Relaxed structures from a DFT study of interstitial O in amorphous InGaZnO4

They can include metastable forms and reference structures, such as a clean host or a free molecule. Learned potentials proposed many of the starting structures, and made any amorphous part.

A periodic cell (Ga24In24O97Zn24), relaxed in r2SCAN:
169
Lattice="12.9229 0 0 0 12.9229 0 0 0 12.9229" pbc="T T T"
Ga 11.226 1.996 0.01
O 12.268 4.923 0.048
O 1.915 6.899 0.017
O 5.808 0.703 0.094
O 8.498 8.369 0.102
O 9.68 2.947 0.157
Ga 7.029 5.023 0.207
Ga 12.726 10.819 0.266
O 8.862 5.547 0.613
In 3.791 0.453 0.662
O 1.622 4.001 0.676
O 11.213 9.967 0.742
O 10.901 0.213 0.858
Ga 9.64 7.177 1.037
O 6.454 10.474 1.002
Ga 3.39 4.193 1.222
O 4.727 8.124 1.322
In 6.79 8.423 1.267
O 3.415 11.104 1.288
O 8.107 12.905 1.347
Ga 0.124 0.725 1.649
O 0.377 11.803 1.637
O 12.103 2.391 1.659
O 6.935 3.832 1.675
Zn 6.616 1.091 1.841
O 2.038 0.914 1.909
Ga 1.814 6.971 1.878
In 9.201 3.949 1.964
In 12.872 4.405 2.001
Ga 5.14 11.068 2.078
O 3.236 5.844 2.234
Ga 9.671 12.905 2.239
Zn 2.123 11.821 2.546
O 4.982 12.848 2.479
O 10.383 7.698 2.604
Zn 10.937 9.586 2.619
O 2.269 8.565 2.692
O 3.699 3.283 2.808
O 7.259 7.173 2.796
O 0.407 6.327 2.875
O 10.973 4.516 2.976
Ga 4.081 8.407 2.99
O 10.281 11.46 3.209
O 9.585 1.488 3.359
O 4.909 9.979 3.509
O 12.69 0.735 3.565
Ga 6.726 3.681 3.566
O 6.537 1.821 3.671
In 2.127 2.179 3.712
In 11.439 2.427 3.813
Zn 11.15 6.383 3.809
O 0.514 3.452 3.886
O 8.455 4.277 3.894
Zn 3.851 5.003 3.874
O 12.309 9.773 4.065
Zn 1.33 9.374 4.195
Zn 5.069 0.622 4.33
Ga 6.382 6.67 4.284
O 1.684 11.291 4.282
O 5.708 4.941 4.352
O 4.66 7.451 4.431
In 12.447 11.888 4.53
O 7.955 9.756 4.696
O 3.258 0.985 4.844
Zn 8.18 1.305 4.761
Zn 1.011 6.349 4.796
Zn 9.159 11.232 4.751
Zn 6.026 10.186 5.048
O 2.762 5.52 5.412
O 10.327 7.692 5.445
O 12.234 5.718 5.464
Zn 9.22 4.024 5.632
O 1.636 8.036 5.581
O 5.073 12.031 5.586
Ga 8.595 8.332 5.664
Zn 11.447 9.254 5.696
O 11.051 2.958 5.806
O 8.12 12.541 5.809
Zn 12.906 3.922 5.909
O 7.195 7.136 5.873
Zn 3.475 7.369 5.929
In 2.765 12.221 5.946
O 7.811 2.734 5.991
O 10.847 11.485 5.988
O 1.778 3.018 6.335
O 0.607 12.778 6.365
Zn 10.992 6.302 6.825
Ga 2.874 4.397 6.872
O 2.512 10.444 6.944
Zn 6.429 12.01 6.935
O 5.898 9.83 6.953
Zn 1.267 9.034 7.241
O 9.688 4.898 7.349
O 4.562 3.818 7.359
O 12.333 9.577 7.369
O 8.668 8.802 7.475
In 9.338 12.293 7.548
In 1.036 1.599 7.724
Ga 7.661 2.185 7.69
O 4.15 7.725 7.724
Zn 4.13 9.874 7.681
In 12.375 11.676 7.749
O 2.949 0.603 7.837
In 6.601 8.066 7.828
O 6.251 0.998 7.919
In 10.882 2.655 7.941
O 12.766 3.537 8.02
O 9.265 1.365 8.073
In 4.44 1.986 8.337
O 2.212 5.391 8.302
O 12.062 0.868 8.476
O 11.34 7.17 8.469
In 10.408 9.081 8.621
O 7.541 11.748 8.639
Zn 5.81 4.652 8.684
Ga 8.604 5.141 8.829
O 6.976 6.228 8.835
O 10.538 11.21 8.815
O 7.519 3.605 8.855
Ga 2.948 6.987 8.927
O 1.474 8.12 9.015
Zn 0.647 4.631 9.332
O 4.113 10.866 9.351
O 0.843 11.744 9.452
Ga 12.725 7.557 9.604
Ga 6.442 12.879 9.734
O 10.116 3.444 9.805
In 2.877 12.536 9.8
O 6.338 8.762 9.916
O 1.531 1.49 10.042
O 4.725 3.548 10.021
O 4.732 0.767 10.076
Zn 8.039 10.552 10.137
O 9.047 8.9 10.276
O 11.886 9.025 10.37
In 12.585 0.471 10.488
O 9.075 5.885 10.456
O 3.802 6.494 10.482
Zn 0.383 10.274 10.54
O 12.895 6.038 10.598
Ga 5.18 10.041 10.575
O 7.361 1.18 10.733
O 11.286 3.698 10.676
In 7.649 7.38 10.917
O 1.866 4.324 10.972
Ga 3.703 4.709 10.964
O 6.386 11.401 11.018
In 8.761 2.568 11.185
O 10.528 1.081 11.287
In 5.606 2.219 11.574
In 10.83 5.556 11.573
O 11.991 11.655 11.641
O 7.076 3.741 11.81
O 4.035 9.284 11.804
O 9.025 11.179 11.867
O 2.898 12.275 11.905
In 1.736 2.448 11.966
In 10.253 9.249 11.964
Ga 0.932 5.496 12.229
Ga 10.319 12.37 12.153
O 1.164 9.93 12.312
O 0.077 1.335 12.466
O 6.385 6.692 12.48
In 4.125 7.194 12.51
Ga 2.879 10.522 12.533
O 10.875 7.333 12.569
O 3.671 2.385 12.68
O 4.292 4.994 12.707
Zn 7.226 11.913 12.805

A periodic cell (Ga24In24O97Zn24), relaxed in HSE06:
169
Lattice="12.9229 0 0 0 12.9229 0 0 0 12.9229" pbc="T T T"
Ga 11.229 1.978 0.025
O 1.916 6.892 0.023
O 5.789 0.718 0.089
O 12.264 4.936 0.051
O 8.505 8.378 0.135
O 9.689 2.934 0.177
Ga 7.056 5.025 0.191
Ga 12.742 10.806 0.247
In 3.785 0.455 0.646
O 8.88 5.55 0.613
O 1.617 4.009 0.679
O 11.236 9.952 0.718
O 10.917 0.198 0.866
Ga 9.651 7.182 1.036
O 6.458 10.476 1.026
Ga 3.374 4.227 1.23
O 8.122 0.011 1.311
O 4.753 8.1 1.316
In 6.804 8.436 1.285
O 3.416 11.105 1.279
O 0.402 11.799 1.6
Ga 0.112 0.704 1.663
O 12.114 2.373 1.663
O 6.96 3.86 1.671
Zn 6.614 1.078 1.832
O 2.032 0.912 1.91
Ga 1.808 6.966 1.878
In 9.211 3.966 1.958
In 12.87 4.384 1.996
Ga 5.128 11.066 2.079
O 3.237 5.859 2.245
Ga 9.669 12.89 2.233
Zn 2.123 11.825 2.542
O 4.972 12.845 2.467
O 10.414 7.688 2.593
Zn 10.935 9.596 2.608
O 2.276 8.555 2.687
O 3.686 3.303 2.802
O 7.264 7.208 2.819
O 0.417 6.299 2.875
O 10.983 4.491 2.97
Ga 4.087 8.388 2.976
O 10.201 11.411 3.17
O 9.6 1.447 3.376
O 4.907 9.962 3.497
O 12.639 0.693 3.556
Ga 6.745 3.681 3.552
O 6.532 1.825 3.658
In 2.142 2.181 3.682
In 11.434 2.406 3.814
Zn 11.181 6.37 3.79
O 0.511 3.409 3.878
O 8.478 4.242 3.887
Zn 3.867 5.015 3.882
O 12.313 9.805 4.066
Zn 1.332 9.38 4.183
Zn 5.053 0.625 4.318
O 5.731 4.944 4.334
Ga 6.384 6.679 4.291
O 1.698 11.301 4.286
O 4.654 7.439 4.424
In 12.485 11.89 4.583
O 7.943 9.758 4.729
Zn 9.145 11.237 4.747
O 3.239 0.991 4.841
Zn 8.176 1.307 4.754
Zn 1.013 6.347 4.808
Zn 6.009 10.181 5.051
O 2.763 5.509 5.423
O 12.234 5.712 5.464
O 10.325 7.719 5.451
Zn 9.223 4.003 5.643
O 1.633 8.042 5.575
O 5.066 12.038 5.583
Ga 8.592 8.335 5.676
Zn 11.445 9.281 5.695
O 11.056 2.936 5.81
O 8.12 12.543 5.818
Zn 12.89 3.903 5.91
O 7.189 7.147 5.88
Zn 3.469 7.367 5.927
O 7.808 2.726 5.989
O 10.851 11.503 5.98
In 2.772 12.228 5.952
O 1.756 3.022 6.372
O 0.609 12.771 6.388
Zn 10.978 6.317 6.815
Ga 2.861 4.393 6.885
O 2.526 10.454 6.936
Zn 6.429 12.02 6.93
O 5.889 9.828 6.961
Zn 1.269 9.05 7.237
O 9.681 4.911 7.347
O 4.538 3.806 7.379
O 12.339 9.604 7.367
O 8.668 8.79 7.49
In 9.333 12.301 7.541
In 1.037 1.595 7.744
Ga 7.659 2.186 7.686
O 4.126 7.728 7.727
Zn 4.125 9.871 7.706
O 2.95 0.615 7.848
In 6.61 8.079 7.828
In 12.367 11.682 7.767
O 6.25 1.004 7.921
In 10.883 2.644 7.955
O 12.75 3.521 8.044
O 9.268 1.369 8.052
In 4.446 1.981 8.344
O 2.209 5.395 8.309
O 12.068 0.863 8.494
O 11.348 7.198 8.452
In 10.401 9.082 8.63
O 7.546 11.763 8.643
Zn 5.802 4.653 8.684
O 7.5 3.619 8.82
Ga 8.596 5.139 8.824
O 6.974 6.241 8.832
O 10.521 11.204 8.79
Ga 2.935 6.991 8.934
O 1.461 8.12 9.013
Zn 0.645 4.637 9.33
O 4.104 10.865 9.374
O 0.847 11.752 9.452
Ga 12.715 7.565 9.604
Ga 6.451 12.886 9.739
O 10.089 3.427 9.815
In 2.881 12.541 9.803
O 6.333 8.759 9.91
O 1.534 1.489 10.047
O 4.72 3.554 10.037
O 4.739 0.767 10.069
Zn 8.057 10.569 10.141
O 9.04 8.899 10.286
O 9.075 5.892 10.443
O 11.878 9.032 10.367
In 12.601 0.475 10.497
O 3.783 6.495 10.49
Zn 0.386 10.272 10.53
O 12.885 6.044 10.595
Ga 5.191 10.044 10.578
O 7.358 1.198 10.724
O 11.229 3.717 10.661
In 7.64 7.371 10.885
O 1.856 4.328 10.982
Ga 3.691 4.711 10.973
O 6.398 11.401 11.017
In 8.769 2.547 11.221
O 10.53 1.076 11.305
In 5.603 2.221 11.569
In 10.826 5.562 11.57
O 12.011 11.668 11.636
O 7.087 3.722 11.819
O 4.057 9.287 11.816
O 9.049 11.176 11.868
O 2.913 12.272 11.898
In 1.732 2.458 11.964
In 10.241 9.241 11.969
Ga 0.922 5.505 12.23
Ga 10.343 12.361 12.159
O 1.182 9.932 12.292
O 0.074 1.359 12.448
O 6.404 6.678 12.452
In 4.136 7.194 12.505
Ga 2.891 10.523 12.524
O 10.861 7.331 12.551
O 3.656 2.373 12.659
O 4.275 5.003 12.711
Zn 7.238 11.896 12.812

A periodic cell (Ga24In24O97Zn24, charge -1, net moment 1 μB), relaxed in r2SCAN:
169
Lattice="12.9229 0 0 0 12.9229 0 0 0 12.9229" pbc="T T T"
O 5.732 0.774 0.1
O 9.747 3.02 0.09
O 8.521 8.374 0.071
Ga 6.987 5.021 0.218
O 12.176 5.218 0.17
Ga 12.741 10.759 0.252
In 3.718 0.503 0.645
O 1.546 4.106 0.637
O 8.769 5.537 0.699
O 11.279 9.807 0.716
O 10.93 0.217 0.896
Ga 9.69 7.112 0.918
O 6.472 10.483 1.004
Ga 3.355 4.134 1.14
O 8.085 0.038 1.345
O 4.73 8.158 1.325
In 6.814 8.421 1.265
O 3.408 11.073 1.292
Ga 0.047 0.632 1.575
O 12.153 2.408 1.614
O 6.9 3.775 1.673
O 0.33 11.69 1.685
Zn 6.574 1.144 1.824
O 2.001 0.823 1.927
In 9.189 3.888 1.943
Ga 1.838 6.949 1.861
In 12.875 4.393 2.054
Ga 5.14 11.089 2.058
O 3.257 5.817 2.169
Ga 9.663 12.905 2.228
O 10.4 7.641 2.51
Zn 2.097 11.768 2.541
O 4.958 12.862 2.465
Zn 10.906 9.552 2.598
O 2.265 8.547 2.7
O 3.602 3.249 2.758
O 0.435 6.311 2.872
O 7.224 7.235 2.851
O 10.955 4.473 2.985
Ga 4.084 8.446 2.988
O 10.252 11.432 3.191
O 9.571 1.491 3.351
O 12.656 0.703 3.52
O 4.923 10.009 3.51
Ga 6.722 3.681 3.572
O 6.507 1.822 3.681
In 2.069 2.096 3.672
In 11.435 2.396 3.831
Zn 3.804 4.959 3.816
Zn 11.043 6.323 3.791
O 0.499 3.414 3.919
O 8.455 4.257 3.889
O 12.266 9.737 4.072
Zn 1.312 9.36 4.187
Zn 5.044 0.606 4.324
O 5.665 4.938 4.319
Ga 6.317 6.679 4.293
O 1.653 11.273 4.298
O 4.61 7.475 4.439
In 12.416 11.867 4.517
Zn 8.152 1.291 4.742
O 7.987 9.782 4.693
Zn 0.975 6.321 4.792
Zn 9.204 11.252 4.806
O 3.242 0.997 4.865
Zn 6.048 10.203 5.049
O 2.741 5.511 5.372
O 10.282 7.573 5.374
O 12.207 5.684 5.464
Zn 9.245 3.957 5.627
O 1.551 8.027 5.601
Ga 8.58 8.314 5.616
O 5.068 12.033 5.602
Zn 11.586 8.951 5.659
O 8.108 12.562 5.829
O 11.049 2.92 5.852
Zn 12.865 3.889 5.946
O 7.164 7.147 5.858
Zn 3.412 7.373 5.921
O 7.796 2.716 5.98
O 10.84 11.73 5.995
In 2.749 12.228 5.964
O 1.733 3.03 6.394
O 0.63 12.802 6.374
Ga 2.866 4.402 6.84
Zn 10.931 6.209 6.825
O 2.534 10.425 6.934
Zn 6.44 12.016 6.949
O 5.941 9.838 6.961
O 4.546 3.817 7.321
Zn 1.259 9.061 7.276
O 12.306 9.607 7.29
O 9.661 4.825 7.379
O 8.7 8.768 7.423
In 9.369 12.415 7.556
Ga 7.63 2.211 7.688
O 4.119 7.757 7.698
Zn 4.164 9.883 7.672
In 12.342 11.715 7.711
In 1.002 1.601 7.766
In 6.643 8.06 7.834
O 2.948 0.615 7.853
O 6.237 1.002 7.922
In 10.831 2.792 8.128
O 12.744 3.569 8.097
O 9.243 1.457 8.177
In 4.434 2.005 8.342
O 2.244 5.432 8.264
O 11.344 7.199 8.383
O 12.029 0.887 8.509
Zn 5.78 4.701 8.613
In 10.402 9.107 8.583
O 7.58 11.81 8.651
O 7.413 3.601 8.849
O 6.972 6.214 8.797
O 10.527 11.231 8.791
Ga 8.615 5.053 8.939
Ga 2.961 7.019 8.932
O 1.442 8.109 9.039
Zn 0.77 4.622 9.324
O 4.146 10.889 9.338
O 0.852 11.718 9.424
Ga 12.681 7.507 9.586
Ga 6.456 12.919 9.748
In 2.893 12.55 9.804
O 10.037 3.76 9.909
O 6.323 8.743 9.907
O 1.505 1.494 10.033
O 4.719 3.561 9.993
O 4.742 0.795 10.09
O 9.053 8.993 10.249
Zn 8.145 10.689 10.167
O 11.899 9.01 10.324
In 12.616 0.389 10.502
O 9.043 6.017 10.461
O 3.836 6.529 10.472
Zn 0.43 10.224 10.501
O 12.809 5.958 10.552
Ga 5.219 10.062 10.562
O 7.379 1.189 10.785
O 1.924 4.415 10.957
Ga 3.745 4.738 10.957
In 7.659 7.46 10.958
O 6.416 11.424 11.023
In 8.789 2.602 11.133
O 10.62 1.116 11.273
In 10.815 5.272 11.384
In 5.588 2.261 11.572
O 11.958 11.572 11.639
O 12.3 3.462 11.682
O 7.067 3.763 11.805
O 4.072 9.29 11.787
In 1.533 2.539 11.937
In 10.304 9.216 11.916
O 9.059 11.239 11.911
O 2.946 12.253 11.89
Ga 0.9 5.521 12.213
Ga 10.363 12.431 12.189
O 1.198 9.921 12.274
O 10.788 7.181 12.351
O 0.21 1.045 12.55
O 6.378 6.727 12.514
In 4.142 7.207 12.516
Ga 2.911 10.512 12.524
O 3.533 2.448 12.675
O 4.332 4.997 12.7
Ga 11.4 2.178 12.797
Zn 7.26 11.923 12.815
O 1.906 6.927 12.913

A periodic cell (Ga24In24O97Zn24, charge -1, net moment 1 μB), relaxed in HSE06:
169
Lattice="12.9229 0 0 0 12.9229 0 0 0 12.9229" pbc="T T T"
O 5.698 0.841 0.11
O 9.716 2.957 0.142
O 12.154 5.177 0.15
O 8.516 8.382 0.069
Ga 7.012 5.037 0.21
Ga 12.766 10.747 0.232
In 3.713 0.522 0.638
O 1.528 4.114 0.644
O 8.805 5.545 0.667
O 11.308 9.796 0.691
O 10.941 0.2 0.907
Ga 9.711 7.128 0.896
O 6.47 10.448 1.022
Ga 3.337 4.145 1.137
O 8.091 0.014 1.331
O 4.733 8.13 1.321
In 6.811 8.394 1.269
O 3.409 11.06 1.29
Ga 0.036 0.619 1.573
O 12.15 2.395 1.622
O 0.355 11.689 1.649
O 6.925 3.829 1.673
Zn 6.577 1.105 1.819
O 2.001 0.824 1.924
In 9.194 3.924 1.938
Ga 1.829 6.938 1.86
In 12.865 4.375 2.052
Ga 5.131 11.067 2.058
O 3.247 5.814 2.174
Ga 9.663 12.887 2.226
O 10.418 7.645 2.486
Zn 2.099 11.775 2.536
O 4.959 12.84 2.453
Zn 10.907 9.571 2.581
O 2.266 8.528 2.7
O 3.589 3.258 2.751
O 0.433 6.287 2.868
O 7.225 7.237 2.857
O 10.96 4.466 2.978
Ga 4.084 8.425 2.981
O 10.193 11.391 3.162
O 9.583 1.441 3.374
O 12.624 0.668 3.508
O 4.926 9.984 3.505
In 2.08 2.096 3.65
Ga 6.734 3.678 3.558
O 6.504 1.822 3.664
In 11.429 2.371 3.823
Zn 3.817 4.963 3.816
Zn 11.062 6.328 3.775
O 0.493 3.375 3.907
O 8.472 4.216 3.886
O 12.27 9.771 4.074
Zn 1.311 9.365 4.171
Zn 5.029 0.599 4.309
O 5.681 4.932 4.308
Ga 6.319 6.675 4.295
O 1.667 11.28 4.3
O 4.604 7.451 4.428
In 12.456 11.877 4.569
Zn 8.145 1.295 4.739
O 7.986 9.786 4.72
Zn 0.974 6.316 4.797
Zn 9.202 11.261 4.801
O 3.223 0.99 4.855
Zn 6.041 10.196 5.059
O 2.737 5.494 5.378
O 10.29 7.589 5.369
O 12.208 5.676 5.469
Zn 9.253 3.925 5.636
O 1.546 8.032 5.59
Ga 8.585 8.314 5.615
O 5.069 12.034 5.604
Zn 11.59 8.973 5.654
O 11.049 2.902 5.841
O 7.166 7.16 5.849
O 8.114 12.565 5.838
Zn 12.843 3.867 5.938
Zn 3.405 7.362 5.915
O 7.788 2.708 5.987
O 10.85 11.746 5.994
In 2.754 12.232 5.97
O 1.702 3.027 6.426
O 0.633 12.79 6.393
Ga 2.843 4.391 6.848
Zn 10.925 6.215 6.822
O 2.552 10.439 6.937
O 5.942 9.83 6.977
Zn 6.445 12.036 6.95
O 4.512 3.792 7.333
Zn 1.268 9.077 7.263
O 12.313 9.63 7.287
O 9.668 4.816 7.393
O 8.714 8.75 7.426
In 9.375 12.434 7.544
Ga 7.629 2.21 7.694
O 4.085 7.76 7.697
Zn 4.167 9.876 7.699
In 12.336 11.722 7.73
In 0.996 1.595 7.787
In 6.669 8.068 7.836
O 2.943 0.625 7.873
O 6.236 1.011 7.931
O 12.721 3.555 8.122
O 9.255 1.469 8.156
In 10.819 2.809 8.157
O 2.235 5.429 8.27
In 4.437 1.996 8.355
O 11.35 7.222 8.37
O 12.036 0.881 8.526
Zn 5.765 4.691 8.59
In 10.404 9.113 8.579
O 6.953 6.204 8.73
O 7.592 11.842 8.658
O 7.403 3.608 8.834
O 10.51 11.23 8.767
Ga 8.577 5.071 8.92
Ga 2.945 7.019 8.931
O 1.432 8.111 9.03
Zn 0.758 4.628 9.323
O 4.157 10.889 9.366
O 0.863 11.731 9.425
Ga 12.677 7.52 9.579
Ga 6.469 0.006 9.769
In 2.905 12.552 9.813
O 10.019 3.768 9.944
O 6.34 8.727 9.917
O 1.502 1.498 10.048
O 4.704 3.565 10.005
O 4.752 0.795 10.093
O 9.069 9.015 10.249
Zn 8.189 10.724 10.153
O 11.905 9.026 10.311
O 9.019 6.041 10.43
In 12.632 0.397 10.512
O 12.794 5.971 10.545
O 3.805 6.529 10.477
Zn 0.453 10.223 10.488
Ga 5.249 10.059 10.569
O 7.377 1.226 10.778
O 1.9 4.416 10.965
Ga 3.72 4.739 10.96
In 7.687 7.497 10.993
O 6.448 11.42 11.031
In 8.787 2.615 11.175
O 10.634 1.121 11.288
In 10.802 5.319 11.349
In 5.589 2.282 11.566
O 11.985 11.584 11.633
O 12.274 3.484 11.707
O 7.068 3.772 11.81
O 4.1 9.294 11.797
In 1.525 2.548 11.945
In 10.324 9.223 11.902
O 9.104 11.238 11.909
O 2.964 12.259 11.893
Ga 0.878 5.519 12.218
Ga 10.398 12.436 12.195
O 10.776 7.202 12.316
O 1.225 9.925 12.254
O 6.387 6.727 12.513
In 4.134 7.205 12.51
Ga 2.934 10.517 12.518
O 0.203 1.068 12.55
O 3.503 2.465 12.677
O 4.302 5.014 12.695
Ga 11.39 2.181 12.814
Zn 7.327 11.827 12.838
O 1.887 6.919 12.918

A periodic cell (Ga24In24O97Zn24, charge -2), relaxed in r2SCAN:
169
Lattice="12.9229 0 0 0 12.9229 0 0 0 12.9229" pbc="T T T"
O 5.644 0.722 0.106
O 9.709 3.122 0.076
O 8.44 8.433 0.057
Ga 12.715 10.854 0.211
Ga 6.905 5.089 0.255
O 10.838 0.318 0.62
In 3.602 0.456 0.604
O 1.544 4.081 0.564
O 8.752 5.579 0.601
O 11.294 9.839 0.68
Ga 9.598 7.198 0.947
O 6.393 10.512 0.96
Ga 3.324 4.134 1.123
O 8.035 0.082 1.243
In 6.699 8.458 1.224
O 4.608 8.197 1.28
O 3.374 11.067 1.306
O 12.259 2.32 1.399
Ga 0.268 0.662 1.579
O 6.871 3.865 1.694
O 0.266 11.695 1.732
Zn 6.507 1.11 1.825
Ga 1.732 6.966 1.831
In 9.137 3.938 1.948
In 12.833 4.385 1.892
Ga 9.653 0.068 2.053
O 2.13 0.763 2.138
O 3.157 5.833 2.137
Ga 5.108 11.108 2.078
O 10.334 7.707 2.521
O 4.957 12.858 2.514
Zn 10.912 9.625 2.552
Zn 2.059 11.674 2.567
O 3.647 3.28 2.736
O 7.134 7.172 2.723
O 2.174 8.561 2.677
O 0.319 6.32 2.829
O 10.954 4.508 2.853
Ga 3.993 8.446 2.962
O 10.184 11.518 3.037
O 9.58 1.589 3.165
O 12.668 0.745 3.506
O 4.886 9.978 3.493
Ga 6.713 3.704 3.59
O 6.519 1.843 3.671
In 2.116 2.179 3.741
In 11.482 2.467 3.73
O 0.54 3.471 3.727
Zn 11.122 6.372 3.714
Zn 3.802 5.002 3.77
O 8.445 4.271 3.903
O 12.241 9.825 4.021
Ga 6.291 6.689 4.233
Zn 1.21 9.311 4.203
Zn 5.039 0.65 4.338
O 5.644 4.951 4.335
O 1.651 11.243 4.34
O 4.542 7.421 4.368
In 12.448 11.932 4.538
O 7.934 9.824 4.622
Zn 9.133 11.312 4.627
Zn 8.249 1.395 4.67
Zn 0.902 6.16 4.769
O 3.268 1.08 4.972
Zn 6.013 10.208 5.033
O 2.69 5.436 5.33
O 10.3 7.771 5.33
O 12.121 5.625 5.472
O 1.506 7.929 5.55
Ga 8.556 8.375 5.568
O 5.087 12.034 5.591
O 10.952 2.888 5.655
Zn 9.282 3.966 5.681
Zn 11.344 9.372 5.662
O 7.143 7.208 5.762
O 8.173 12.63 5.754
Zn 3.36 7.294 5.866
O 10.799 11.458 5.895
In 2.751 12.21 5.949
O 7.827 2.71 6.003
Zn 12.517 3.82 6.262
O 1.509 3.047 6.44
O 0.553 12.743 6.436
Zn 10.826 6.366 6.716
Ga 2.738 4.359 6.82
O 5.902 9.766 6.907
O 2.478 10.385 6.906
Zn 6.491 12.113 6.882
O 9.451 5.137 7.239
Zn 1.229 8.966 7.191
O 4.426 3.786 7.296
O 12.324 9.569 7.323
O 8.653 8.788 7.394
In 9.434 12.394 7.464
Zn 4.124 9.802 7.575
Ga 7.819 2.218 7.722
O 4.006 7.702 7.651
O 2.981 0.535 7.757
In 1.015 1.526 7.829
In 6.627 8.027 7.785
O 6.337 1.053 7.889
In 12.466 11.585 7.901
O 9.423 1.421 8.182
In 4.451 1.949 8.247
O 2.072 5.444 8.2
O 12.575 3.314 8.291
O 11.271 7.195 8.366
Zn 5.744 4.606 8.588
In 10.367 9.088 8.559
O 7.608 11.823 8.574
O 6.841 6.162 8.661
O 10.512 11.192 8.742
O 12.241 0.596 8.819
Ga 8.543 5.174 8.822
O 7.485 3.593 8.897
Ga 2.869 6.985 8.903
O 1.38 8.138 9.108
O 4.207 10.798 9.226
In 11.041 2.249 9.331
Zn 0.66 4.564 9.276
O 1.052 11.498 9.517
Ga 12.582 7.455 9.575
Ga 6.497 0.013 9.683
In 3.033 12.453 9.726
O 6.327 8.721 9.876
O 4.77 0.767 9.979
O 1.802 1.395 9.989
O 4.664 3.533 9.958
O 10.002 3.862 10.128
Zn 8.12 10.667 10.084
O 9.056 8.992 10.227
O 11.923 9.008 10.335
O 8.909 6.084 10.401
O 3.737 6.489 10.435
Zn 0.749 9.848 10.429
O 12.705 5.895 10.5
Ga 5.216 10.039 10.522
In 0.17 0.197 10.762
O 7.262 1.229 10.802
O 1.837 4.373 10.9
Ga 3.672 4.7 10.92
O 6.412 11.416 10.945
In 7.632 7.542 11.026
O 10.132 1.172 11.092
In 8.553 2.749 11.198
O 12.39 2.336 11.302
In 10.595 5.392 11.523
In 5.463 2.207 11.565
O 11.892 11.635 11.607
O 4.046 9.221 11.712
O 9.006 11.191 11.843
O 3.266 12.104 11.792
In 1.54 2.496 11.919
O 6.87 3.809 11.859
In 10.309 9.277 11.887
Ga 10.236 12.476 11.927
Ga 0.809 5.503 12.145
O 1.211 9.98 12.308
O 10.741 7.267 12.408
O 6.296 6.772 12.527
In 4.05 7.18 12.488
Ga 2.963 10.465 12.533
O 0.997 0.605 12.707
O 3.545 2.451 12.678
O 4.248 5.017 12.661
Ga 11.211 2.097 12.753
Zn 7.162 11.967 12.75
O 12.134 4.926 12.875
O 1.787 6.92 12.874
